Relaxed structures: P2/c MgWO4(010) on Fm-3m LiI(100)

4 cells of MgWO4(010) on 5 of LiI(100), with [001] along [01-3]; the film is strained by +1.4% and −3.9% in the plane and +1.3% along its normal. The learned potential PET-MAD placed the film on the substrate, for up to three pairs of terminations. DFT then relaxed up to 6 Å on each side of the interface, with the rest of the substrate held and the rest of the film rigid, and the same atoms of each slab alone.

The interface (35 I, 35 Li, 32 Mg, 128 O and 32 W atoms), relaxed in r2SCAN+rVV10:
262
Lattice="4.2215 8.443 0 -8.443 4.2215 0 0 0 56" pbc="T T F"
I -2.106 2.107 6.796
I -6.327 6.328 6.796
I -2.106 6.328 6.796
I 2.116 6.328 6.796
I -2.106 10.55 6.796
Li -8.438 4.223 7.061
Li -4.216 4.223 7.061
Li 0.005 4.223 7.061
Li -4.216 8.444 7.061
Li 0.005 8.444 7.061
Li -2.097 2.118 9.724
Li -6.319 6.339 9.724
Li -2.097 6.339 9.724
Li 2.124 6.339 9.724
Li -2.097 10.561 9.724
I -8.44 4.219 9.856
I -4.218 4.219 9.856
I 0.003 4.219 9.856
I -4.218 8.441 9.856
I 0.003 8.441 9.856
Li 0 0 12.774
I -2.111 2.111 12.774
Li -4.221 4.221 12.774
Li 0 4.221 12.774
I -6.332 6.332 12.774
I -2.111 6.332 12.774
I 2.111 6.332 12.774
Li -4.221 8.443 12.774
Li 0 8.443 12.774
I -2.111 10.554 12.774
I 0 0 15.759
Li -2.111 2.111 15.759
I -4.221 4.221 15.759
I 0 4.221 15.759
Li -6.332 6.332 15.759
Li -2.111 6.332 15.759
Li 2.111 6.332 15.759
I -4.221 8.443 15.759
I 0 8.443 15.759
Li -2.111 10.554 15.759
Li 0 0 18.744
I -2.111 2.111 18.744
Li -4.221 4.221 18.744
Li 0 4.221 18.744
I -6.332 6.332 18.744
I -2.111 6.332 18.744
I 2.111 6.332 18.744
Li -4.221 8.443 18.744
Li 0 8.443 18.744
I -2.111 10.554 18.744
Li -2.224 6.306 21.648
Li -2.177 2.16 21.73
I -8.387 4.249 21.664
I -4.243 4.241 21.746
I -0.006 4.221 21.69
Li 2.171 6.273 21.722
Li -6.217 6.375 21.674
I -4.191 8.439 21.743
I -0.06 8.419 21.678
Li -2.106 10.568 21.798
Li 0.028 8.407 24.413
Li 4.171 8.465 24.389
Li -0.041 4.188 24.468
I -2.081 2.053 24.589
I 2.067 6.355 24.582
I -2.109 10.616 24.873
I -2.163 6.253 24.988
I -6.28 6.484 24.992
Li -4.255 4.31 25.538
Li -4.305 8.595 25.515
O -4 4.589 27.529
O -4.538 8.397 27.516
O -2.562 2.068 27.729
O 0.206 2.578 27.652
O -6.769 4.182 27.687
O -0.301 6.252 27.674
O 2.468 6.756 27.718
O -1.767 8.802 27.698
Mg -2.14 5.466 27.987
Mg -6.393 7.545 28.002
Mg -0.046 9.652 28.233
Mg -4.268 11.804 28.254
W -5.349 4.405 28.713
W -3.196 8.592 28.711
W -1.146 2.323 28.765
W 1.065 6.486 28.769
O -5.597 6.199 29.206
O -2.947 6.798 29.206
O -0.846 0.536 29.302
O -5.075 2.626 29.258
O -1.408 4.121 29.265
O 1.325 4.687 29.261
O 0.761 8.276 29.308
O -3.466 10.371 29.254
O 0.183 2.61 30.444
O -6.654 4.076 30.431
O -4.039 4.708 30.4
O -4.504 8.294 30.394
O -1.89 8.925 30.437
O -2.435 1.979 30.483
O -0.265 6.192 30.453
O 2.354 6.826 30.478
W -0.046 4.401 30.933
W -4.268 6.501 30.899
W -2.157 10.722 30.927
W 2.064 8.625 30.956
Mg -3.219 3.358 31.719
Mg -7.445 5.454 31.706
Mg -1.089 7.559 31.713
Mg -5.316 9.656 31.712
O -1.448 4.301 32.038
O 1.359 4.493 32.037
O -5.667 6.4 32.001
O -2.869 6.61 32.002
O -3.556 10.611 32.031
O -0.759 10.842 32.032
O 0.662 8.509 32.061
O 3.47 8.73 32.059
O -2.509 2.192 33.412
O 0.306 2.378 33.412
O -6.73 4.303 33.412
O -3.916 4.489 33.412
O -0.398 6.414 33.412
O 2.417 6.599 33.412
O -4.619 8.525 33.412
O -1.805 8.71 33.412
Mg -2.157 5.452 33.713
Mg -6.379 7.563 33.713
Mg -0.046 9.674 33.713
Mg -4.268 11.785 33.713
W -1.101 2.285 34.519
W -5.323 4.396 34.519
W 1.01 6.507 34.519
W -3.212 8.618 34.519
O -0.867 0.473 34.986
O -5.089 2.583 34.986
O -1.337 4.098 34.986
O 1.244 4.694 34.986
O -5.559 6.208 34.986
O -2.978 6.805 34.986
O 0.773 8.319 34.986
O -3.448 10.43 34.986
O -2.394 1.986 36.187
O 0.189 2.583 36.186
O -6.616 4.097 36.187
O -4.033 4.693 36.186
O -0.284 6.208 36.187
O 2.3 6.804 36.186
O -4.505 8.319 36.187
O -1.922 8.915 36.186
W -0.046 4.396 36.655
W -4.267 6.507 36.655
W 2.065 8.617 36.655
W -2.156 10.728 36.655
Mg -3.212 3.341 37.461
Mg -7.433 5.452 37.461
Mg -1.101 7.563 37.461
Mg -5.322 9.674 37.461
O -1.453 4.304 37.761
O 1.362 4.489 37.76
O -5.675 6.415 37.761
O -2.859 6.6 37.76
O 0.657 8.525 37.761
O 3.473 8.711 37.76
O -3.564 10.636 37.761
O -0.749 10.822 37.76
O -2.509 2.192 39.135
O 0.306 2.378 39.135
O -6.73 4.303 39.135
O -3.916 4.489 39.135
O -0.398 6.414 39.135
O 2.417 6.599 39.135
O -4.619 8.525 39.135
O -1.805 8.71 39.135
Mg -2.157 5.452 39.436
Mg -6.379 7.563 39.436
Mg -0.046 9.674 39.436
Mg -4.268 11.785 39.436
W -1.101 2.285 40.241
W -5.323 4.396 40.241
W 1.01 6.507 40.241
W -3.212 8.618 40.241
O -0.867 0.473 40.709
O -5.089 2.583 40.709
O -1.337 4.098 40.709
O 1.244 4.694 40.709
O -5.559 6.208 40.709
O -2.978 6.805 40.709
O 0.773 8.319 40.709
O -3.448 10.43 40.709
O -2.394 1.986 41.91
O 0.189 2.583 41.909
O -6.616 4.097 41.91
O -4.033 4.693 41.909
O -0.284 6.208 41.91
O 2.3 6.804 41.909
O -4.505 8.319 41.91
O -1.922 8.915 41.909
W -0.046 4.396 42.377
W -4.267 6.507 42.377
W 2.065 8.617 42.377
W -2.156 10.728 42.377
Mg -3.212 3.341 43.183
Mg -7.433 5.452 43.183
Mg -1.101 7.563 43.183
Mg -5.322 9.674 43.183
O -1.453 4.304 43.483
O 1.362 4.489 43.483
O -5.675 6.415 43.483
O -2.859 6.6 43.483
O 0.657 8.525 43.483
O 3.473 8.711 43.483
O -3.564 10.636 43.483
O -0.749 10.822 43.483
O -2.502 2.173 44.845
O 0.302 2.396 44.845
O -6.724 4.284 44.845
O -3.919 4.507 44.845
O -0.392 6.394 44.845
O 2.413 6.618 44.845
O -4.613 8.505 44.845
O -1.809 8.728 44.845
Mg -2.157 5.453 45.178
Mg -6.378 7.563 45.178
Mg -0.046 9.674 45.178
Mg -4.268 11.785 45.178
W -1.1 2.287 45.945
W -5.322 4.397 45.945
W 1.011 6.508 45.945
W -3.211 8.619 45.945
O -0.832 0.501 46.454
O -5.054 2.612 46.454
O -1.366 4.071 46.452
O 1.278 4.723 46.454
O -5.587 6.182 46.452
O -2.943 6.834 46.454
O 0.745 8.292 46.452
O -3.476 10.403 46.452
O -2.429 1.946 47.62
O 0.234 2.626 47.616
O -6.65 4.057 47.62
O -3.988 4.736 47.616
O -0.318 6.167 47.62
O 2.345 6.847 47.616
O -4.539 8.278 47.62
O -1.877 8.958 47.616
W -0.041 4.396 48.176
W -4.262 6.507 48.176
W 2.07 8.618 48.176
W -2.152 10.728 48.176
Mg -3.207 3.342 48.684
Mg -7.428 5.452 48.684
Mg -1.096 7.563 48.684
Mg -5.318 9.674 48.684
O -0.756 0.442 49.245
O -4.978 2.553 49.245
O -1.437 4.127 49.244
O 1.355 4.664 49.245
O -5.659 6.238 49.244
O -2.867 6.774 49.245
O 0.674 8.348 49.244
O -3.548 10.459 49.244

The strained slab of P2/c MgWO4(010) alone (32 Mg, 128 O and 32 W atoms), relaxed in r2SCAN+rVV10:
192
Lattice="4.2215 8.443 0 -8.443 4.2215 0 0 0 35.84" pbc="T T F"
O -2.496 2.032 7.12
O 0.291 2.545 7.12
O -6.717 4.142 7.12
O -3.931 4.655 7.12
O -0.385 6.253 7.12
O 2.402 6.766 7.12
O -4.606 8.364 7.12
O -1.82 8.877 7.12
Mg -2.158 5.454 7.66
Mg -6.379 7.565 7.66
Mg -0.047 9.676 7.66
Mg -4.268 11.787 7.66
W -1.102 2.288 8.194
W -5.324 4.399 8.194
W 1.009 6.51 8.194
W -3.213 8.62 8.194
O -0.826 0.511 8.742
O -5.048 2.622 8.742
O -1.379 4.065 8.742
O 1.284 4.733 8.742
O -5.6 6.176 8.742
O -2.937 6.843 8.742
O 0.732 8.286 8.742
O -3.49 10.397 8.742
O -2.417 1.968 9.908
O 0.212 2.608 9.908
O -6.639 4.078 9.908
O -4.009 4.719 9.908
O -0.307 6.189 9.908
O 2.323 6.83 9.908
O -4.528 8.3 9.908
O -1.899 8.94 9.908
W -0.047 4.399 10.408
W -4.269 6.509 10.408
W 2.064 8.62 10.408
W -2.158 10.731 10.408
Mg -3.213 3.343 11.184
Mg -7.435 5.454 11.184
Mg -1.102 7.565 11.184
Mg -5.324 9.675 11.184
O -1.448 4.289 11.511
O 1.354 4.508 11.511
O -5.67 6.4 11.511
O -2.867 6.618 11.511
O 0.663 8.511 11.511
O 3.465 8.729 11.511
O -3.559 10.622 11.511
O -0.757 10.84 11.51
O -2.51 2.194 12.884
O 0.305 2.38 12.884
O -6.731 4.305 12.884
O -3.916 4.491 12.884
O -0.399 6.416 12.884
O 2.416 6.601 12.884
O -4.62 8.527 12.884
O -1.806 8.712 12.884
Mg -2.158 5.454 13.185
Mg -6.38 7.565 13.185
Mg -0.047 9.676 13.185
Mg -4.269 11.787 13.185
W -1.102 2.287 13.991
W -5.323 4.398 13.991
W 1.009 6.509 13.991
W -3.213 8.62 13.991
O -0.868 0.474 14.458
O -5.09 2.585 14.458
O -1.338 4.1 14.458
O 1.243 4.696 14.458
O -5.56 6.21 14.458
O -2.979 6.807 14.458
O 0.773 8.321 14.458
O -3.449 10.432 14.458
O -2.395 1.988 15.659
O 0.188 2.584 15.658
O -6.617 4.099 15.659
O -4.034 4.695 15.658
O -0.284 6.21 15.659
O 2.299 6.806 15.658
O -4.506 8.321 15.659
O -1.923 8.917 15.658
W -0.047 4.398 16.126
W -4.268 6.508 16.126
W 2.064 8.619 16.126
W -2.157 10.73 16.126
Mg -3.213 3.343 16.932
Mg -7.434 5.454 16.932
Mg -1.102 7.565 16.932
Mg -5.323 9.676 16.932
O -1.454 4.306 17.233
O 1.361 4.491 17.232
O -5.676 6.417 17.233
O -2.86 6.602 17.232
O 0.657 8.527 17.233
O 3.472 8.713 17.232
O -3.565 10.638 17.233
O -0.75 10.824 17.232
O -2.51 2.194 18.607
O 0.305 2.38 18.606
O -6.731 4.305 18.607
O -3.916 4.491 18.606
O -0.399 6.416 18.607
O 2.416 6.601 18.606
O -4.62 8.527 18.607
O -1.806 8.712 18.606
Mg -2.158 5.454 18.908
Mg -6.38 7.565 18.908
Mg -0.047 9.676 18.908
Mg -4.269 11.787 18.908
W -1.102 2.287 19.713
W -5.323 4.398 19.713
W 1.009 6.509 19.713
W -3.213 8.62 19.713
O -0.868 0.474 20.181
O -5.09 2.585 20.181
O -1.338 4.1 20.18
O 1.243 4.696 20.181
O -5.56 6.21 20.18
O -2.979 6.807 20.181
O 0.773 8.321 20.18
O -3.449 10.432 20.18
O -2.395 1.988 21.382
O 0.188 2.584 21.38
O -6.617 4.099 21.382
O -4.034 4.695 21.38
O -0.284 6.21 21.382
O 2.299 6.806 21.38
O -4.506 8.321 21.382
O -1.923 8.917 21.38
W -0.047 4.398 21.849
W -4.268 6.508 21.849
W 2.064 8.619 21.849
W -2.157 10.73 21.849
Mg -3.213 3.343 22.655
Mg -7.434 5.454 22.655
Mg -1.102 7.565 22.655
Mg -5.323 9.676 22.655
O -1.454 4.306 22.955
O 1.361 4.491 22.955
O -5.676 6.417 22.955
O -2.86 6.602 22.955
O 0.657 8.527 22.955
O 3.472 8.713 22.955
O -3.565 10.638 22.955
O -0.75 10.824 22.955
O -2.503 2.175 24.317
O 0.301 2.398 24.316
O -6.725 4.285 24.317
O -3.92 4.509 24.316
O -0.392 6.396 24.317
O 2.412 6.62 24.316
O -4.614 8.507 24.317
O -1.809 8.73 24.316
Mg -2.158 5.455 24.65
Mg -6.379 7.565 24.65
Mg -0.047 9.676 24.65
Mg -4.268 11.787 24.65
W -1.101 2.288 25.417
W -5.322 4.399 25.417
W 1.01 6.51 25.417
W -3.212 8.621 25.417
O -0.833 0.503 25.926
O -5.055 2.614 25.926
O -1.367 4.073 25.924
O 1.277 4.725 25.926
O -5.588 6.184 25.924
O -2.944 6.836 25.926
O 0.744 8.294 25.924
O -3.477 10.405 25.924
O -2.429 1.948 27.091
O 0.233 2.627 27.088
O -6.651 4.059 27.091
O -3.989 4.738 27.088
O -0.319 6.169 27.091
O 2.344 6.849 27.088
O -4.54 8.28 27.091
O -1.878 8.96 27.088
W -0.042 4.398 27.647
W -4.263 6.509 27.647
W 2.069 8.619 27.647
W -2.153 10.73 27.647
Mg -3.208 3.344 28.156
Mg -7.429 5.454 28.156
Mg -1.097 7.565 28.156
Mg -5.319 9.676 28.156
O -0.757 0.444 28.717
O -4.979 2.555 28.717
O -1.438 4.129 28.716
O 1.354 4.666 28.717
O -5.659 6.239 28.716
O -2.868 6.776 28.717
O 0.673 8.35 28.716
O -3.549 10.461 28.716
